Relaxed structures: SrTiO3/LaAl0.25Ga0.75O3 on SrTiO3(001)

Each layer is strained to the substrate's lattice, and an alloy is one ordered cell. In a superlattice, the layers' middles were held while the interfaces relaxed.

Bulk LaAl0.25Ga0.75O3, strained in its (001) plane, started from a⁻a⁻c⁻ tilts (LaAl0.25Ga0.75O3), relaxed in r2SCAN:
{"group": "P-1", "cell": {"a": 5.524, "b": 5.524, "c": 7.668, "alpha": 90.03, "beta": 90.32, "gamma": 90.0}, "sites": [["Al", "1a", 0, 0, 0], ["Ga", "1b", 0, 0, 0.5], ["Ga", "1e", 0.5, 0.5, 0], ["Ga", "1h", 0.5, 0.5, 0.5], ["La", "2i", 0.0129, 0.4974, 0.2476], ["La", "2i", 0.4866, 0.9959, 0.7524], ["O", "2i", 0.0055, 0.0639, 0.7555], ["O", "2i", 0.2234, 0.7242, 0.5344], ["O", "2i", 0.2402, 0.7504, 0.967], ["O", "2i", 0.2504, 0.2403, 0.0334], ["O", "2i", 0.2761, 0.224, 0.4659], ["O", "2i", 0.4943, 0.5651, 0.2489]]}

A superlattice of the two layers (3 Al, 8 Ga, 11 La, 72 O, 13 Sr and 13 Ti atoms), relaxed in r2SCAN:
120
Lattice="5.524 0 0 0 5.524 0 0.0118 0.1176 46.4573" pbc="T T T"
O 4.184 1.381 0.186
O 4.146 4.169 0.194
O 0.298 0.037 1.866
La 5.515 2.71 1.872
O 2.477 2.793 1.901
La 2.76 5.473 1.871
O 3.959 1.214 3.581
O 4.328 3.977 3.582
Ga 5.515 0.024 3.824
Ga 2.772 2.785 3.834
O 1.202 1.586 4.057
O 1.561 4.349 4.057
La 2.75 0.111 5.765
O 3.114 2.761 5.756
La 0.024 2.877 5.766
O 5.184 5.522 5.787
O 1.33 1.426 7.41
O 1.384 4.24 7.414
Al 0.004 0.043 7.668
Ga 2.766 2.805 7.668
O 4.148 1.37 7.921
O 4.202 4.184 7.925
O 0.358 0.084 9.542
La 5.507 2.742 9.566
O 2.407 2.846 9.576
La 2.782 5.506 9.566
O 4.009 1.299 11.237
O 4.291 4.064 11.238
Ga 0.006 0.064 11.501
Ga 2.768 2.826 11.501
O 1.246 1.588 11.764
O 1.528 4.354 11.766
La 2.755 0.146 13.436
O 3.13 2.806 13.427
La 0.03 2.911 13.437
O 5.178 0.044 13.461
O 1.338 1.466 15.071
O 1.381 4.279 15.083
Al 0.006 0.092 15.331
Ga 2.773 2.85 15.333
O 4.158 1.421 15.584
O 4.195 4.241 15.593
O 0.355 0.13 17.198
La 5.518 2.805 17.234
O 2.424 2.871 17.234
La 2.789 5.565 17.244
O 4.039 1.377 18.921
O 4.267 4.125 18.929
Ga 0.017 0.113 19.14
Ga 2.756 2.868 19.163
O 1.23 1.638 19.402
O 1.466 4.337 19.381
La 0.027 2.98 21.025
O 5.275 0.059 21.135
Sr 2.746 0.194 21.05
O 3.072 2.863 21.131
O 1.306 1.562 22.852
O 1.415 4.273 22.868
Ti 5.511 0.183 23.026
Ti 2.791 2.939 23.041
O 4.096 1.437 23.208
O 4.2 4.191 23.217
O 0.203 0.12 24.993
Sr 2.777 0.124 25.02
Sr 0.01 2.888 25.016
O 2.584 2.87 24.993
O 4.172 1.516 26.832
O 4.141 4.278 26.827
Ti 0.015 0.113 26.938
Ti 2.765 2.873 26.945
O 1.412 1.484 27.062
O 1.38 4.246 27.057
Sr 2.773 0.112 28.901
O 5.398 0.117 28.893
Sr 0.012 2.875 28.901
O 2.914 2.883 28.893
Ti 0.012 0.118 30.844
O 1.392 1.5 30.756
Ti 2.774 2.88 30.844
O 1.394 4.262 30.756
O 4.154 1.498 30.932
O 4.156 4.26 30.932
O 0.136 0.118 32.796
Sr 2.776 0.117 32.796
Sr 0.009 2.879 32.796
O 2.65 2.88 32.796
Ti 0.012 0.118 34.747
O 4.154 1.498 34.659
Ti 2.774 2.88 34.747
O 4.156 4.26 34.659
O 1.392 1.5 34.836
O 1.394 4.262 34.836
Sr 2.771 0.118 36.699
O 5.412 0.117 36.699
Sr 0.014 2.88 36.699
O 2.898 2.879 36.699
O 1.391 1.503 38.56
Ti 2.772 2.878 38.635
O 1.399 4.26 38.561
Ti 0.014 0.117 38.681
O 4.147 1.494 38.749
O 4.156 4.251 38.749
O 0.15 0.117 40.606
Sr 2.772 0.11 40.607
O 2.632 2.876 40.614
Sr 5.529 2.873 40.607
O 4.154 1.496 42.457
Ti 2.766 2.864 42.523
O 4.154 4.258 42.453
Ti 5.518 5.626 42.626
O 1.396 1.498 42.677
O 1.394 4.255 42.673
O 5.367 0.113 44.535
O 2.958 2.883 44.511
Sr 5.533 2.865 44.499
Sr 2.764 5.622 44.495
O 1.421 1.452 46.321
O 1.359 4.237 46.326
Ti 2.735 2.862 46.389
Al 0.022 5.625 46.432
